Relaxed structures: Fm-3m TbTe(100) on Fm-3m TaN(100)

1 cell of TbTe(100) on 2 of TaN(100), with [01-1] along [001]; the film is strained by +1.0% and +1.0% in the plane and +0.0% along its normal. The learned potential PET-MAD placed the film on the substrate, for up to three pairs of terminations. DFT then relaxed up to 6 Å on each side of the interface, with the rest of the substrate held and the rest of the film rigid, and the same atoms of each slab alone.

The strained slab of Fm-3m TbTe(100) alone (4 Tb and 4 Te atoms), relaxed in r2SCAN+rVV10:
8
Lattice="3.1032 3.1032 0 -3.1032 3.1032 0 0 0 23.04" pbc="T T F"
Te 1.362 4.535 6.556
Tb 1.362 1.432 7.242
Tb 1.363 4.537 9.665
Te 1.363 1.433 10.227
Te 1.36 4.543 12.938
Tb 1.36 1.438 13.337
Tb 1.35 4.548 15.86
Te 1.351 1.444 16.447
